Relaxed structures: amorphous SiO2/HfO2 with an oxide layer of 75% Ce and 25% Y

Each slab has the added oxide between SiO2 below and HfO2 above. Learned potentials melted, quenched and relaxed it. DFT then relaxed only its middle, for up to 12 steps.

A slab (Ce6Hf24O111Si24Y2), relaxed in r2SCAN:
167
Lattice="10.5 0 0 0 10.5 0 0 0 29" pbc="T T F"
O 1.002 2.716 5.115
O 2.278 7.878 5.137
O 2.104 0.169 5.178
O 9.487 4.816 5.233
O 1.642 5.239 5.244
O 3.65 2.209 5.381
O 10.461 9.365 5.44
Si 2.14 1.703 5.73
Si 0.465 4.179 5.658
Si 1.547 9.244 5.719
O 4.192 6.049 5.823
Si 2.596 6.413 5.842
O 9.032 7.354 5.823
O 7.857 9.764 5.786
O 6.905 5.936 5.881
O 5.622 3.816 5.979
Si 8.516 5.862 6.094
O 6.033 1.217 6.152
Si 4.952 2.414 6.328
Si 9.152 8.893 6.252
Si 5.515 5.344 6.495
Si 6.982 0.121 6.854
O 0.287 3.91 7.248
O 1.738 9.137 7.323
O 2.01 1.713 7.366
O 2.138 6.531 7.397
O 8.753 5.523 7.658
O 6.092 9.52 7.684
O 8.085 0.843 7.838
O 4.447 2.524 7.879
O 9.304 9.105 7.887
O 5.449 5.414 8.131
O 3.814 0.083 8.246
Si 2.284 7.912 8.219
Si 9.769 4.477 8.348
Si 3.244 1.565 8.408
O 3.886 8.082 8.468
Si 4.805 9.402 8.655
Si 8.95 10.398 8.821
O 9.036 3.21 9.004
O 10.129 0.828 9.462
O 10.494 5.352 9.501
Si 5.252 5.202 9.716
O 1.738 7.608 9.727
O 2.673 1.682 9.95
O 3.841 5.942 9.992
Si 9.711 2.276 10.145
O 5.408 9.5 10.139
O 8.118 9.755 10.074
O 5.026 3.648 10.193
O 6.499 5.761 10.57
Si 2.663 6.672 10.755
O 0.314 3.217 10.881
Si 0.301 4.853 11.021
Si 6.747 9.579 11.02
O 8.539 1.916 11.146
O 1.749 5.494 11.423
Si 2.63 1.307 11.598
Ce 9.528 8.257 11.735
O 3.109 10.234 11.721
Si 4.948 3.352 11.79
O 7.072 8.211 11.763
O 3.3 7.602 11.921
O 6.629 0.365 11.991
O 9.733 5.472 12.05
O 3.83 2.265 12.172
O 1.005 8.633 12.231
Si 7.499 1.707 12.331
O 6.413 2.908 12.336
O 4.747 4.771 12.54
Si 2.552 8.947 12.534
O 1.332 1.402 12.569
Ce 6.798 6.084 12.712
O 9.228 9.812 12.981
O 8.791 7.366 13.509
O 8.226 1.754 13.745
O 5.37 6.847 13.999
O 0.982 3.742 14.116
O 2.893 8.992 14.122
Ce 3.409 5.41 14.285
O 1.54 6.645 14.377
Ce 0.086 1.816 14.546
O 7.844 5.109 14.467
Ce 10.226 5.487 14.452
Hf 8.941 9.05 14.836
O 6.963 9.419 14.792
O 0.434 9.835 15.101
Ce 4.979 8.69 15.196
O 3.907 3.861 15.299
Y 6.794 1.137 15.463
O 9.415 3.49 15.581
O 4.738 0.193 15.743
O 10.004 7.441 15.67
Hf 1.558 8.309 15.714
Si 7.995 4.273 15.88
O 8.812 0.47 15.959
O 3.593 6.964 16.022
O 6.762 3.294 16.067
O 8.348 5.365 17.065
O 0.669 5.714 17.246
O 2.863 9.157 17.151
O 0.541 1.327 17.268
Y 4.743 3.431 17.285
O 8.379 8.661 17.321
O 5.808 5.396 17.541
O 5.494 8.599 17.498
O 5.962 1.425 17.554
O 0.44 8.668 17.583
Hf 9.609 6.95 17.746
Hf 9.706 10.361 17.702
Hf 4.326 0.077 17.889
O 3.293 1.871 17.868
Hf 4.356 6.705 17.95
O 3.313 4.897 18.119
Hf 1.62 1.637 18.941
O 8.182 0.109 18.976
O 8.213 3.408 18.957
Hf 7.128 5.111 19.028
Hf 1.587 5.316 18.971
Hf 6.969 8.678 18.969
Hf 1.8 8.805 19.106
Hf 7.088 1.836 19.169
O 8.129 6.913 19.185
O 2.842 7.113 19.199
O 0.863 3.462 19.437
O 2.918 10.429 19.384
O 5.689 3.451 19.489
O 0.294 6.961 19.51
O 5.637 7.035 19.549
O 5.639 10.337 19.514
O 0.362 10.463 19.5
O 1.571 1.716 21.173
O 6.819 1.711 21.161
O 1.575 5.213 21.179
O 6.821 5.218 21.163
O 1.572 8.708 21.172
O 6.82 8.71 21.167
O 4.292 1.704 21.361
O 9.547 1.714 21.362
O 4.297 5.207 21.37
O 9.548 5.21 21.367
O 4.295 8.704 21.367
O 9.546 8.712 21.361
Hf 5.408 3.456 21.645
Hf 5.409 10.457 21.65
Hf 0.165 3.462 21.661
Hf 0.166 6.961 21.658
Hf 5.414 6.957 21.655
Hf 0.163 10.461 21.652
Hf 8.075 1.711 22.746
Hf 8.075 5.21 22.75
Hf 8.078 8.711 22.749
Hf 2.828 1.703 22.758
Hf 2.83 5.204 22.763
Hf 2.827 8.703 22.758
O 1.536 3.456 23.136
O 6.783 3.463 23.112
O 1.535 6.963 23.135
O 6.785 6.962 23.129
O 1.536 10.46 23.124
O 6.783 10.467 23.119
O 3.979 3.451 23.18
O 9.223 3.46 23.182
O 3.979 6.953 23.185
O 9.225 6.963 23.176
O 3.978 10.453 23.183
O 9.225 10.461 23.175

A slab (Ce6Hf24O111Si24Y2), relaxed in r2SCAN:
167
Lattice="10.5 0 0 0 10.5 0 0 0 29" pbc="T T F"
O 3.56 4.599 5.016
O 1.228 3.155 5.219
O 5.62 2.829 5.343
O 6.222 5.467 5.271
O 1.014 5.761 5.369
O 0.452 0.403 5.614
O 6.392 0.08 5.728
Si 5.069 4.354 5.663
Si 2.032 4.522 5.668
O 8.871 6.285 5.684
O 6.923 8.059 5.792
O 0.21 8.219 5.874
Si 7.275 6.494 6.026
Si 0.953 1.858 6.18
Si 10.4 6.647 6.171
Si 6.131 1.59 6.295
Si 10.399 9.663 6.547
Si 7.186 9.444 6.606
O 8.786 9.761 6.717
O 2.431 1.623 6.79
O 7.603 1.926 6.854
O 10.278 2.245 7.235
O 4.848 4.446 7.27
O 2.263 4.556 7.28
O 5.017 1.381 7.448
O 8.531 4.134 7.61
O 7.056 6.276 7.617
Si 8.781 2.547 7.742
O 0.083 6.417 7.781
Si 3.51 1.493 7.982
O 0.661 9.747 7.992
O 6.623 9.384 8.142
Si 3.548 4.322 8.239
Si 7.683 5.137 8.548
O 3.064 0.186 8.791
O 3.448 2.837 8.886
O 8.949 8.303 8.956
O 8.603 2.021 9.225
Si 9.815 6.918 9.156
Si 1.546 10.312 9.258
Si 7.53 8.933 9.441
O 6.633 4.385 9.54
O 3.441 5.321 9.462
O 8.759 5.78 9.565
O 0.994 1.235 9.864
O 7.589 10.311 10.29
Si 7.784 1.397 10.44
O 0.273 7.105 10.416
O 1.8 9.181 10.4
O 6.902 7.908 10.509
O 6.218 2.023 10.559
Si 6.095 3.691 10.907
O 1.808 3.843 10.94
Si 1.713 2.173 11.039
Si 3.076 5.019 11.09
Si 1.507 7.779 11.207
O 3.152 1.579 11.332
O 4.619 4.246 11.292
O 2.657 6.668 11.262
O 8.594 1.726 11.746
Y 4.711 0.342 11.8
Si 6.633 7.905 12.128
O 6.832 3.796 12.33
O 0.816 1.961 12.385
O 5.317 8.817 12.371
O 6.347 6.387 12.537
O 1.12 8.294 12.726
O 3.011 4.909 12.86
O 7.811 8.533 13.086
O 6.054 0.708 13.453
Ce 1.018 3.986 13.545
Ce 7.721 2.056 13.631
O 0.275 5.965 13.644
Ce 5.102 5.133 13.678
O 3.425 10.281 13.679
O 9.297 0.134 13.963
Ce 1.323 0.415 14.046
Si 0.725 7.433 14.113
O 9.626 2.925 14.277
Si 8.652 9.203 14.356
O 2.255 2.43 14.569
O 9.949 8.253 14.724
Ce 5.233 9.431 14.7
O 5.858 3.405 14.797
O 4.918 7.229 14.785
O 1.991 7.432 15.123
O 7.568 9.387 15.581
O 3.672 4.999 15.725
O 0.823 4.017 15.945
O 8.107 4.61 16.01
O 0.903 0.419 16.053
O 7.378 1.812 16.05
Si 5.925 2.595 16.216
O 4.473 1.803 16.294
Hf 9.49 3.243 16.264
Hf 2.796 3.268 16.344
Hf 3.594 6.975 16.303
O 4.132 9.192 16.563
O 5.977 3.535 17.538
Y 7.851 0.107 17.698
O 9.518 1.74 17.737
O 5.607 6.716 17.728
O 2.45 1.766 17.88
Ce 7.475 5.373 17.856
O 2.285 6.923 17.912
O 2.295 4.295 18.034
O 9.472 6.724 18.013
Hf 3.997 0.239 18.108
Hf 0.702 0.451 18.093
O 9.61 4.229 18.071
O 5.893 0.898 18.236
Hf 0.7 5.503 18.491
O 9.812 9.603 18.509
O 2.138 9.735 18.681
O 7.385 8.893 18.954
O 4.417 9.109 19.297
Hf 5.917 2.598 19.506
Hf 5.809 7.702 19.486
Hf 9.16 7.969 19.486
Hf 9.375 2.835 19.617
Hf 2.552 3.003 19.634
O 7.558 3.89 19.555
Hf 2.62 7.977 19.58
O 4.332 3.788 19.743
O 0.595 1.473 19.92
O 4.009 1.303 19.957
O 7.823 1.408 19.97
O 0.687 4.133 19.985
O 7.594 6.61 19.993
O 0.683 6.967 19.98
O 4.095 6.694 20.087
O 2.392 2.572 21.667
O 5.894 2.576 21.664
O 9.386 2.579 21.668
O 2.408 7.822 21.66
O 5.901 7.825 21.66
O 9.394 7.826 21.666
O 2.397 0.046 21.856
O 5.901 0.05 21.855
O 9.399 0.049 21.858
O 2.4 5.294 21.859
O 5.9 5.297 21.862
O 9.4 5.3 21.869
Hf 0.647 1.162 22.149
Hf 4.148 1.164 22.144
Hf 7.648 1.168 22.147
Hf 0.652 6.41 22.149
Hf 4.152 6.413 22.146
Hf 7.649 6.416 22.152
Hf 2.402 9.075 23.244
Hf 5.901 9.078 23.244
Hf 9.399 9.079 23.249
Hf 2.398 3.826 23.252
Hf 5.897 3.826 23.252
Hf 9.396 3.827 23.256
O 0.642 2.53 23.622
O 4.147 2.533 23.619
O 7.641 2.534 23.625
O 0.657 7.781 23.616
O 4.156 7.783 23.617
O 7.646 7.785 23.624
O 0.652 4.972 23.682
O 4.146 4.976 23.677
O 7.647 4.977 23.681
O 0.65 10.222 23.675
O 4.149 10.225 23.669
O 7.651 10.228 23.672

A slab (Ce6Hf24O111Si24Y2), relaxed in r2SCAN:
167
Lattice="10.5 0 0 0 10.5 0 0 0 29" pbc="T T F"
O 8.038 7.598 5.033
O 1.297 8.131 5.119
O 9.515 9.741 5.056
O 1.614 5.299 5.236
O 1.598 0.231 5.283
O 8.597 4.931 5.418
O 2.584 2.646 5.532
O 6.602 9.758 5.512
Si 0.568 9.525 5.616
Si 8.099 9.102 5.663
O 4.185 0.449 5.994
O 0.085 3.268 6.03
Si 1.607 3.85 6.04
Si 8.619 6.443 5.997
Si 1.216 6.733 5.959
Si 2.69 1.112 6.115
O 10.165 6.702 6.399
Si 9.147 3.828 6.494
O 7.977 2.748 6.66
Si 5.559 10.349 6.652
O 0.426 9.484 7.242
O 2.138 6.81 7.294
O 8.351 9.051 7.275
O 6.371 1.012 7.399
O 7.773 6.522 7.37
O 2.039 4.202 7.559
O 2.243 1.185 7.685
O 9.152 0.88 7.86
Si 7.746 1.691 7.856
O 5.19 9.317 7.883
O 9.245 4.48 8.002
Si 9.56 9.828 8.03
Si 2.451 5.575 8.307
O 6.657 4.666 8.629
Si 8.066 5.465 8.55
O 4.051 5.562 8.552
Si 2.672 1.093 9.265
O 4.254 0.697 9.413
Si 5.05 9.806 9.396
O 7.521 2.02 9.458
Si 5.314 5.155 9.481
O 1.541 5.725 9.621
O 9.709 9.37 9.568
O 8.615 6.143 9.875
O 1.849 10.398 9.922
O 6.53 10.082 9.972
O 2.595 2.498 10.086
O 4.33 8.631 10.264
O 5.783 6.445 10.353
O 4.731 4.016 10.463
Si 7.17 0.909 10.61
Si 0.909 5.061 11.001
O 10.242 3.968 11.099
Si 3.392 3.407 11.189
Ce 1.909 8.642 11.159
Si 9.343 9.507 11.165
Si 5.095 7.561 11.322
O 8.524 0.409 11.363
Si 9.001 6.603 11.384
O 0.175 6.48 11.529
O 8.56 8.143 11.527
O 6.291 1.612 11.731
O 2.274 4.485 11.698
O 3.78 6.889 12.03
O 0.137 9.49 12.094
O 5.984 8.343 12.338
O 8.27 5.645 12.432
O 3.997 2.652 12.47
Ce 8.477 3.526 12.454
O 2.618 9.283 12.796
Si 5.421 2.12 13.058
O 6.519 3.199 13.609
Si 3.607 6.641 13.687
O 5.026 0.887 14.019
O 4.458 5.278 14.002
O 2.009 6.529 13.96
O 9.111 3.542 14.284
Y 5.805 9.243 14.295
O 4.084 7.922 14.578
Y 1.595 8.869 14.722
O 7.359 1.082 15.257
O 7.764 8.679 15.259
O 0.035 10.383 15.348
O 2.5 0.299 15.448
O 0.037 7.121 15.439
O 1.282 3.147 15.486
Si 4.616 4.755 15.555
O 4.827 3.142 15.666
Ce 1.175 5.173 15.813
Ce 7.611 3.068 15.937
Hf 4.218 1.192 16.074
O 5.949 5.445 16.207
Hf 8.703 10.437 16.181
O 3.246 5.202 16.309
Hf 8.729 7.214 16.255
O 5.016 9.839 16.287
Hf 1.028 1.369 16.443
O 9.419 1.882 16.708
O 9.174 5.143 16.715
O 9.54 8.713 17.201
O 2.779 1.627 17.597
O 5.523 1.395 17.666
O 7.336 7.371 17.889
O 7.842 0.054 18.011
O 7.08 3.919 18.046
O 1.925 7.703 18.083
O 1.066 4.355 18.206
O 0.719 0.26 18.302
Hf 5.98 5.789 18.293
Ce 5.804 9.491 18.273
Hf 9.672 4.649 18.606
O 4.754 7.317 18.705
Hf 0.373 8.766 18.692
O 4.494 4.517 18.924
Hf 5.629 2.738 19.044
O 9.78 6.601 19.166
O 3.952 9.739 19.312
O 9.403 2.927 19.491
Hf 2.553 0.73 19.552
Hf 2.615 3.979 19.675
Hf 3.07 7.685 19.696
Ce 8.906 0.971 19.76
O 3.918 2.235 19.917
Hf 8.144 7.613 19.86
O 9.45 9.212 20.02
O 6.96 5.941 20.105
O 1.465 2.337 20.243
O 2.156 5.862 20.221
O 6.78 9.135 20.186
O 1.692 9.256 20.245
O 6.918 2.005 20.26
O 2.885 0.551 21.88
O 8.136 0.551 21.884
O 2.883 4.051 21.882
O 8.135 4.051 21.886
O 8.137 7.55 21.885
O 2.885 7.551 21.879
O 0.357 0.551 22.073
O 5.607 0.551 22.077
O 5.605 4.049 22.076
O 0.355 4.052 22.077
O 5.609 7.55 22.076
O 0.356 7.552 22.076
Hf 1.471 2.302 22.364
Hf 6.723 2.301 22.369
Hf 1.47 5.802 22.363
Hf 6.722 5.799 22.367
Hf 1.472 9.301 22.361
Hf 6.723 9.3 22.366
Hf 4.135 0.549 23.466
Hf 9.388 0.549 23.468
Hf 4.134 4.048 23.467
Hf 9.385 4.05 23.471
Hf 4.135 7.55 23.464
Hf 9.386 7.551 23.469
O 2.84 2.303 23.839
O 8.092 2.303 23.844
O 2.839 5.805 23.837
O 8.09 5.802 23.843
O 2.841 9.304 23.836
O 8.091 9.303 23.842
O 0.033 2.299 23.89
O 5.282 2.3 23.894
O 0.032 5.801 23.891
O 5.28 5.799 23.889
O 0.034 9.301 23.889
O 5.282 9.299 23.889

A slab (Ce6Hf24O111Si24Y2), relaxed in r2SCAN:
167
Lattice="10.5 0 0 0 10.5 0 0 0 30" pbc="T T F"
O 3.55 8.438 5.445
O 6.117 7.909 5.506
O 0.806 8.001 5.639
O 8.722 7.001 5.677
O 2.307 5.9 5.886
O 5.354 0.035 6.104
O 6.654 5.325 6.147
Si 2.321 7.546 6.067
Si 4.986 8.916 6.131
Si 7.18 6.887 6.237
O 6.625 2.439 6.508
Si 10.06 7.42 6.543
Si 6.469 0.862 7.029
O 7.717 10.283 6.972
O 0.992 3.598 7.08
Si 6.401 3.985 7.089
Si 1.484 5.181 7.134
O 0.138 6.085 7.304
O 9.618 8.591 7.595
O 4.889 4.062 7.659
O 7.299 7.582 7.722
O 2.421 7.739 7.681
O 4.834 8.659 7.737
Si 8.091 9.01 7.96
O 7.447 4.266 8.289
Si 1.266 2.675 8.414
O 2.571 5.163 8.36
O 0.709 1.144 8.527
Si 3.432 8.661 8.532
O 2.777 10.134 8.524
O 2.889 2.609 8.606
O 6.251 1.048 8.653
Si 3.678 4.028 8.726
Si 1.481 0.028 9.465
O 8.167 9.457 9.48
O 0.788 3.452 9.764
Si 7.235 4.483 9.885
O 0.339 9.447 9.89
Si 6.946 1.599 10.039
O 3.422 8.016 10.012
O 6.37 3.106 10.241
O 4.04 4.438 10.245
O 9.528 7.295 10.269
O 8.544 1.961 10.388
O 8.797 4.704 10.382
Si 9.407 8.891 10.38
O 6.464 5.674 10.617
O 2.004 0.417 10.945
O 6.68 0.491 11.19
Si 9.396 5.988 11.206
O 3.934 1.959 11.35
Si 0.873 3.897 11.303
O 0.496 5.505 11.371
Y 2.782 6.614 11.443
Si 3.94 3.525 11.625
O 8.855 9.314 11.838
Si 8.8 2.518 11.946
O 2.361 4.002 11.964
Si 3.08 0.791 12.108
O 10.375 2.949 12.152
Si 7.725 10.387 12.294
O 4.158 10.139 12.504
O 8.673 6.28 12.585
O 7.796 3.515 12.662
O 4.992 3.94 12.705
O 8.704 1.107 12.816
Ce 6.568 5.443 12.855
O 4.306 6.493 12.951
O 2.292 1.276 13.426
O 6.739 9.821 13.416
O 1.922 6.746 13.696
Si 5.192 10.294 13.781
O 5.209 1.312 14.345
Si 3.359 6.208 14.282
Ce 0.121 0.864 14.543
O 0.055 9.363 14.634
O 3.36 4.677 14.816
O 4.749 9.268 14.913
O 6.597 5.422 14.998
Y 0.306 7.351 15.242
O 8.808 1.444 15.531
Ce 3.146 2.385 15.519
O 1.085 2.406 15.566
O 3.894 6.95 15.632
Ce 6.92 2.157 15.727
O 9.031 6.317 15.899
Si 7.596 5.752 16.278
O 5.029 3.156 16.401
O 2.829 0.311 16.48
Ce 3.835 9.026 16.765
Ce 4.481 5.213 16.934
O 1.593 7.758 16.895
O 7.538 4.233 16.987
O 6.391 0.721 17.139
O 6.644 6.74 17.191
O 2.705 4.084 17.354
O 3.443 6.47 18.579
O 5.48 8.976 18.615
O 0.468 2.087 18.769
O 8.26 2.08 18.802
O 0.345 9.29 18.792
O 2.974 1.938 18.91
O 0.793 5.578 18.913
Hf 1.553 7.5 18.885
O 2.884 9.241 18.882
O 8.033 9.177 18.916
Hf 6.88 0.456 19.039
Hf 1.679 3.694 19.033
Hf 7.263 3.909 19.012
O 8.332 5.757 19.007
Hf 6.944 7.442 19.133
Hf 1.564 0.381 19.227
O 5.649 5.169 19.192
O 5.832 2.508 19.408
Hf 4.231 1.999 20.408
Hf 9.569 2.118 20.386
Hf 9.743 5.67 20.412
Hf 4.176 5.874 20.373
Hf 4.29 9.095 20.352
Hf 9.496 9.176 20.372
O 5.407 0.29 20.466
O 0.179 7.464 20.495
O 0.236 3.831 20.619
O 3.158 3.972 20.619
O 5.493 7.41 20.612
O 0.211 0.423 20.722
O 8.169 0.445 20.83
O 8.179 3.873 20.831
O 2.87 7.446 20.839
O 2.896 0.342 20.878
O 8.178 7.476 20.866
O 4.077 2.177 22.509
O 9.326 2.174 22.507
O 4.077 5.666 22.507
O 9.326 5.671 22.507
O 4.08 9.166 22.503
O 9.332 9.168 22.507
O 1.547 2.169 22.698
O 6.797 2.171 22.701
O 1.548 5.668 22.698
O 6.798 5.669 22.704
O 1.552 9.169 22.706
O 6.803 9.168 22.696
Hf 2.664 0.421 22.988
Hf 7.915 0.421 22.983
Hf 2.667 3.92 22.99
Hf 7.916 3.92 22.99
Hf 2.667 7.418 22.985
Hf 7.918 7.418 22.989
Hf 0.078 2.17 24.092
Hf 5.329 2.169 24.094
Hf 0.08 5.669 24.093
Hf 5.329 5.667 24.095
Hf 0.079 9.168 24.094
Hf 5.332 9.167 24.087
O 1.223 0.421 24.517
O 4.032 0.422 24.459
O 6.474 0.416 24.509
O 9.28 0.423 24.46
O 1.227 3.917 24.515
O 4.033 3.926 24.468
O 6.477 3.916 24.519
O 9.284 3.926 24.465
O 1.229 7.417 24.515
O 4.036 7.42 24.458
O 6.479 7.421 24.516
O 9.286 7.421 24.464

A slab (Ce6Hf24O111Si24Y2), relaxed in r2SCAN:
167
Lattice="10.5 0 0 0 10.5 0 0 0 30" pbc="T T F"
O 10.174 3.996 5.499
O 0.719 6.55 5.567
O 10.313 9.225 5.66
O 7.575 3.194 5.801
O 9.475 1.37 5.89
O 2.319 4.42 5.877
O 6.128 1.006 5.977
Si 0.816 5 6.131
Si 9.132 2.937 6.207
O 4.923 3.544 6.152
Si 0.765 8.012 6.27
O 2.261 8.677 6.331
O 4.152 6.164 6.42
Si 10.264 0.127 6.544
Si 6.217 2.586 6.478
O 5.412 8.695 6.554
O 3.888 0.28 6.73
Si 3.755 4.588 6.65
O 1.303 0.606 6.76
Si 5.433 10.312 6.871
Si 2.505 10.096 7.133
Si 4.936 7.294 7.296
O 0.504 5.069 7.729
O 6.242 6.45 7.743
O 9.269 3.171 7.812
O 0.287 7.834 7.815
O 9.679 10.195 8.007
O 6.409 2.52 8.103
O 3.454 4.271 8.214
O 8.171 8.088 8.164
O 6.099 10.469 8.354
Si 9.75 4.507 8.597
O 4.032 7.667 8.6
Si 9.619 8.668 8.565
O 8.523 5.543 8.723
Si 7.463 6.754 8.736
O 2.544 9.824 8.725
O 1.496 2.86 8.936
Si 6.594 1.3 9.164
Si 2.463 4.1 9.477
Si 3.447 8.712 9.649
O 7.995 1.277 9.925
O 1.863 5.534 9.905
O 9.931 4.022 10.145
O 9.825 8.4 10.09
Ce 1.912 1.38 10.325
O 5.419 1.509 10.283
O 6.935 7.039 10.277
O 4.609 9.506 10.423
O 2.476 7.987 10.663
O 2.995 3.317 10.809
Si 2.002 6.513 11.209
Si 4.811 0.391 11.272
Ce 9.012 2.543 11.352
O 3.316 0.773 11.721
Si 10.061 8.136 11.684
O 0.514 6.827 11.799
Si 7.107 7.229 11.908
O 0.321 9.543 11.947
O 0.482 1.593 12.035
O 3.073 5.838 12.177
O 8.53 7.967 12.22
O 5.82 0.211 12.525
O 7.097 5.759 12.572
O 5.928 8.099 12.662
Si 0.24 0.251 13.025
O 8.051 3.355 12.989
O 5.285 3.186 13.085
Ce 3.584 4.018 13.295
O 9.261 0.408 13.597
Si 5.64 9.418 13.604
Si 7.848 4.857 13.723
O 1.494 10.49 13.986
O 9.27 5.491 14.076
O 4.09 9.67 14.12
O 10.3 8.021 14.252
O 3.321 1.827 14.363
Y 6.686 1.857 14.414
Si 2.941 0.251 14.648
O 6.8 9.752 14.639
O 2.066 5.818 14.753
O 6.904 4.506 14.971
Ce 9.022 9.159 15.327
Hf 0.164 6.205 15.404
O 3.987 4.204 15.725
O 8.299 2.306 15.798
O 5.501 1.507 16.16
O 2.751 0.308 16.266
O 10.177 0.446 16.277
Hf 3.424 6.058 16.314
O 4.88 7.398 16.317
Hf 3.615 2.343 16.423
O 9.881 4.675 16.554
O 9.768 7.617 16.649
Si 8.891 1.285 16.886
Y 7.707 4.279 16.976
O 1.716 2.578 17.053
O 7.778 0.117 17.185
O 1.613 6.259 17.241
Hf 1.12 0.622 17.881
O 7.088 6.049 18.092
Hf 6.027 0.886 18.163
O 9.618 2.022 18.178
Hf 5.666 7.462 18.22
O 4.306 2.123 18.324
O 7.117 2.594 18.29
O 4.227 5.973 18.254
Ce 0.502 4.005 18.37
O 5.064 9.482 18.465
O 2.202 9.566 18.56
O 10.097 9.712 18.602
Ce 0.589 7.759 18.672
O 9.85 5.883 18.896
O 1.648 1.657 19.476
O 7.327 8.078 19.497
O 2.256 4.309 19.58
O 7.193 0.593 19.855
Hf 8.235 6.216 19.939
Hf 3.607 9.303 19.941
Hf 8.393 2.418 20.036
Hf 8.622 9.623 20.049
Hf 3.338 2.502 20.068
O 7.648 4.323 20.133
Hf 3.446 5.826 20.09
O 2.227 7.491 20.067
O 4.753 7.572 20.336
O 10.03 3.709 20.388
O 4.287 0.657 20.511
O 9.691 7.798 20.535
O 9.65 0.779 20.631
O 4.558 4.157 20.583
O 3.363 2.431 22.158
O 8.614 2.433 22.163
O 3.354 5.917 22.161
O 8.604 5.917 22.163
O 3.361 9.42 22.16
O 8.613 9.42 22.161
O 0.638 9.417 22.35
O 0.637 2.422 22.353
O 5.888 2.426 22.356
O 0.631 5.919 22.358
O 5.88 5.925 22.362
O 5.884 9.421 22.357
Hf 4.773 0.675 22.645
Hf 10.024 0.669 22.643
Hf 4.767 4.173 22.648
Hf 10.014 4.169 22.649
Hf 4.767 7.672 22.648
Hf 10.019 7.668 22.646
Hf 2.105 2.422 23.741
Hf 7.356 2.425 23.745
Hf 2.1 5.917 23.745
Hf 7.351 5.922 23.749
Hf 2.104 9.417 23.741
Hf 7.354 9.422 23.743
O 3.395 0.674 24.109
O 8.647 0.674 24.11
O 3.391 4.171 24.119
O 8.641 4.173 24.124
O 3.392 7.67 24.116
O 8.644 7.67 24.114
O 0.956 0.667 24.168
O 6.207 0.673 24.171
O 0.95 4.169 24.175
O 6.2 4.173 24.177
O 0.952 7.67 24.173
O 6.202 7.677 24.178
